Relaxed structures: In0.5Ga0.5As/In0.625Al0.25Ga0.125As0.8125P0.1875 on InP(001)

Each layer is strained to the substrate's lattice, and an alloy is one quasirandom cell.

A superlattice of the two layers (Al5As44Ga14In29P4), relaxed in r2SCAN:
96
Lattice="8.3226 0 0 0 8.3226 0 0 0 35.1983" pbc="T T T"
Ga 4.198 4.234 0.692
Ga 8.29 4.209 0.698
Ga 4.207 8.236 0.693
In 8.294 8.283 0.756
As 2.087 4.201 1.983
As 6.238 4.251 2.101
As 2.213 8.297 2.104
As 6.122 8.221 2.222
In 2.14 2.128 3.578
In 6.198 2.115 3.628
In 2.118 6.205 3.642
Ga 6.2 6.196 3.603
As 8.205 6.238 5.004
As 0.02 2.073 5.097
As 4.278 6.133 5.129
As 4.155 2.191 5.24
Ga 4.204 4.199 6.631
In 8.289 4.188 6.614
In 4.198 8.289 6.628
In 8.28 8.285 6.619
As 2.188 4.268 8.019
As 6.141 4.161 8.134
As 2.077 8.213 8.135
As 6.24 0.008 8.25
In 2.118 2.114 9.522
Ga 6.202 2.12 9.545
Ga 2.121 6.202 9.516
Ga 6.209 6.211 9.529
As 0.005 6.135 10.813
As 8.219 2.195 10.918
As 4.163 6.241 10.937
As 4.264 2.079 11.04
Ga 4.189 4.192 12.337
Ga 8.286 4.201 12.313
In 8.293 8.293 12.302
Ga 4.198 8.29 12.353
As 2.07 4.154 13.619
As 2.169 0.018 13.716
As 6.243 4.27 13.726
As 6.16 8.219 13.821
In 6.23 2.113 15.228
In 2.094 6.215 15.213
Ga 6.22 6.214 15.23
In 2.09 2.118 15.263
As 8.222 6.223 16.647
As 4.254 6.2 16.687
As 4.179 2.121 16.816
As 8.302 2.105 16.801
In 8.273 4.22 18.334
In 4.199 8.283 18.255
In 8.272 8.271 18.26
In 4.199 4.205 18.367
As 2.077 8.288 19.75
As 2.068 4.193 19.864
As 6.233 8.214 19.881
As 6.241 4.276 19.993
In 2.069 2.033 21.327
In 6.25 2.04 21.365
In 2.111 6.291 21.41
Al 6.196 6.295 21.394
P 4.271 6.352 22.796
As 8.203 6.351 22.816
As 0.009 1.98 22.929
As 4.15 1.981 22.894
In 4.2 4.234 24.239
Ga 4.2 8.253 24.245
In 8.286 4.198 24.314
Al 8.295 8.289 24.311
As 2.103 8.198 25.591
As 6.224 8.308 25.7
As 2.107 4.27 25.775
As 6.214 4.159 25.884
In 2.122 2.025 27.118
Ga 6.186 2.028 27.133
Al 2.136 6.284 27.128
Al 6.19 6.277 27.133
As 0.001 6.277 28.4
P 4.164 6.281 28.404
P 4.268 2.046 28.513
As 8.209 2.055 28.531
In 4.198 4.194 29.885
In 8.279 4.214 30.011
In 4.202 8.292 29.98
In 8.28 8.276 30.072
As 2.108 0.005 31.529
As 2.123 4.16 31.453
As 6.186 4.295 31.573
As 6.208 8.196 31.651
In 6.215 2.108 33.008
In 2.159 6.219 33.05
In 2.119 2.109 33.058
Al 6.165 6.218 33.091
As 8.234 6.156 34.422
P 4.257 6.233 34.531
As 4.193 2.078 34.645
As 8.305 2.173 34.55
